Relaxed surfaces of Y2Zr2N3 (C2/m)

Miller indices refer to the conventional cell with roughly a = 11.6 Å, b = 6.7 Å, c = 5.8 Å, beta = 109.4°. A slab's termination, or an adsorbate's site, needn't be the most stable one. Unless it was free, the lattice is the bulk crystal's, which may come from another functional.

A (20-1) slab (18 N, 12 Y and 12 Zr atoms), relaxed in r2SCAN with the first 14 atoms held:
42
Lattice="6.7188 0 0 -3.3594 6.7448 0 0 0 27.2792" pbc="T T F"
Zr 1.811 0 12.439
Zr 4.908 0 12.439
N 3.359 1.602 12.378
Y -1.68 3.372 12.439
Y 1.68 3.372 12.439
N 0 5.143 12.5
Zr 0 5.041 14.706
N -1.696 6.661 14.72
N 1.696 6.661 14.72
Y 0 1.705 14.803
Y 3.359 1.705 14.803
N -1.663 3.494 14.886
N 1.663 3.494 14.886
Zr 3.359 5.114 14.901
N 0 4.866 7.706
Y -1.656 6.731 7.723
Y 1.656 6.731 7.723
N 0 1.759 7.78
Zr -1.528 3.309 7.875
Zr 1.528 3.309 7.875
Zr 0 1.597 10.036
N 1.687 3.262 10
N 5.032 3.262 10
N 1.687 0.063 10.121
N 5.032 0.063 10.121
Y 0 5.061 10.106
Y 3.359 5.07 10.064
Zr 3.359 1.658 10.173
Y 1.69 0.02 17.153
Y 5.028 0.02 17.153
Zr 1.798 3.431 17.164
Zr 4.921 3.431 17.164
N 3.359 5.035 17.183
N 3.359 1.8 17.262
Zr 3.359 1.723 19.383
Zr 0 1.76 19.547
N -1.636 3.317 19.469
N 1.636 3.317 19.469
Y 3.359 5.13 19.521
N 1.678 0.184 19.602
N 5.04 0.184 19.602
Y 0 5.109 19.713

A (111) slab (36 N, 24 Y and 24 Zr atoms), relaxed in r2SCAN:
84
Lattice="6.6904 0 0 -3.2269 17.4505 0 0 0 26.3118" pbc="T T F"
Y 1.037 15.039 7.576
Y -2.424 14.985 7.712
N 2.603 13.486 8.266
N 0.91 4.675 8.483
Zr 2.416 3.281 8.592
Zr 4.155 11.897 8.674
Zr 5.964 3.423 8.804
Zr 0.936 12.016 8.834
N 4.189 1.909 8.947
N 0.83 1.885 8.99
N 2.532 10.512 8.977
N -0.805 10.575 8.984
Y 5.834 0.155 9.163
Y 0.871 8.821 9.28
Y 2.501 0.16 9.425
Y 4.215 8.876 9.597
N -2.395 15.85 9.901
N 0.957 15.887 9.874
N -0.805 7.22 10.039
N 2.539 7.212 10.076
Zr 0.838 5.77 10.311
Zr -0.673 14.437 10.407
Zr 2.55 14.42 10.369
Zr 4.254 5.815 10.462
N 5.868 4.097 10.768
N 0.901 12.75 10.811
Y 4.188 2.363 11.321
Y 0.841 2.341 11.382
Y -0.767 11.049 11.424
Y 2.56 11.06 11.416
N 2.518 0.671 11.764
N 4.233 9.413 11.877
Zr 0.896 16.516 12.041
Zr -0.83 7.816 12.222
Zr -2.353 16.534 12.179
Zr 2.582 7.846 12.321
N -0.733 15.051 12.542
N 4.21 6.324 12.587
N 0.872 6.365 12.595
N 2.61 15.073 12.561
Y -0.809 4.646 13.156
Y 2.536 4.646 13.156
Y -2.422 13.371 13.156
Y 0.923 13.371 13.156
N 4.201 2.926 13.717
N 0.863 2.967 13.725
N -0.764 11.669 13.751
N 2.579 11.691 13.77
Zr 2.49 1.446 13.991
Zr 5.903 1.476 14.09
Zr 4.199 10.208 14.133
Zr 0.95 10.226 14.271
N -2.388 17.329 14.435
N 2.554 8.621 14.548
Y 4.232 6.951 14.93
Y -0.714 15.682 14.895
Y 2.612 15.692 14.887
Y 0.884 6.929 14.991
N -0.795 5.194 15.544
N 0.944 13.992 15.501
Zr 0.818 3.477 15.85
Zr -0.705 12.322 15.943
Zr 2.518 12.305 15.905
Zr 4.234 3.521 16.001
N 2.534 2.079 16.236
N 5.877 2.072 16.272
N 0.889 10.855 16.437
N 4.241 10.892 16.411
Y 0.858 0.416 16.715
Y 2.572 9.132 16.887
Y 4.201 0.471 17.032
Y -0.762 9.136 17.148
N 4.243 7.407 17.322
N -0.686 16.23 17.335
N 2.651 16.167 17.327
N 0.883 7.383 17.365
Zr -0.891 5.868 17.507
Zr 0.909 14.726 17.478
Zr -2.31 14.845 17.638
Zr 2.656 6.011 17.72
N 4.162 4.616 17.829
N -0.757 13.256 18.046
Y 4.269 11.757 18.6
Y 0.809 11.703 18.735

A (110) slab (12 N, 8 Y and 8 Zr atoms), relaxed in r2SCAN with the first 10 atoms held:
28
Lattice="5.8298 0 0 1.8843 6.4196 0 0 0 26.0677" pbc="T T F"
N 5.913 2.579 11.224
N 6.827 5.799 11.211
Zr 1.884 3.851 11.832
Zr 0.842 0.549 11.93
N 3.685 4.969 12.692
Y 4.799 2.904 13.375
Y 5.741 6.113 13.375
N 5.913 0.838 14.058
Zr 2.927 5.258 14.821
Zr 1.884 1.956 14.918
Y 3.977 3.261 7.646
Y 4.692 6.325 7.694
N 5.838 4.347 8.435
Zr 0.969 2.396 9.22
Zr 1.833 5.451 9.172
N 1.783 0.313 9.743
N 2.758 3.541 9.77
Y 3.825 1.457 10.456
Y 4.749 4.674 10.55
N 2.781 0.008 15.617
N 3.7 3.215 15.602
Y 4.822 1.112 16.366
Y 5.765 4.379 16.433
N 1.024 2.289 16.882
N 1.967 5.455 16.909
Zr 2.805 3.398 17.515
Zr 1.904 0.389 17.576
N 3.437 1.564 18.176

A (111) slab (18 N, 12 Y and 12 Zr atoms), relaxed in r2SCAN with the first 17 atoms held:
42
Lattice="6.6904 0 0 1.7317 8.7253 0 0 0 25.7443" pbc="T T F"
Y 0.849 2.394 10.753
Y 4.195 2.394 10.753
N 2.526 0.7 11.321
Zr 5.838 7.794 11.599
Zr 2.609 7.805 11.719
N 4.219 6.33 12.049
N 7.566 6.362 12.039
Y 2.536 4.646 12.588
Y 5.881 4.646 12.588
N 4.196 2.93 13.138
N 0.853 2.961 13.128
Zr 2.463 1.486 13.458
Zr 5.925 1.497 13.578
N 2.546 8.591 13.856
Y 4.223 6.898 14.424
Y 7.568 6.898 14.424
N 5.9 5.204 14.991
N 0.931 4.591 7.92
Zr 2.435 3.185 8.009
Zr 5.963 3.353 8.213
N 0.818 1.765 8.361
N 4.212 1.784 8.36
Y 5.837 0.097 8.665
Y 2.505 0.153 9.014
N 5.899 7.191 9.447
N 2.552 7.181 9.483
Zr 7.542 5.737 9.712
Zr 4.264 5.779 9.871
N 5.877 4.083 10.185
Zr 0.788 3.524 15.31
Zr 4.26 3.534 15.36
N 2.514 2.118 15.789
N 5.85 2.068 15.789
Y 0.85 0.386 16.248
Y 4.191 0.384 16.487
N 7.611 7.303 16.781
N 4.261 7.381 16.8
Zr 5.865 5.9 16.969
Zr 2.649 6.042 17.146
N 4.199 4.424 17.489
Y 2.535 2.926 18.016
Y 5.77 2.849 18.147
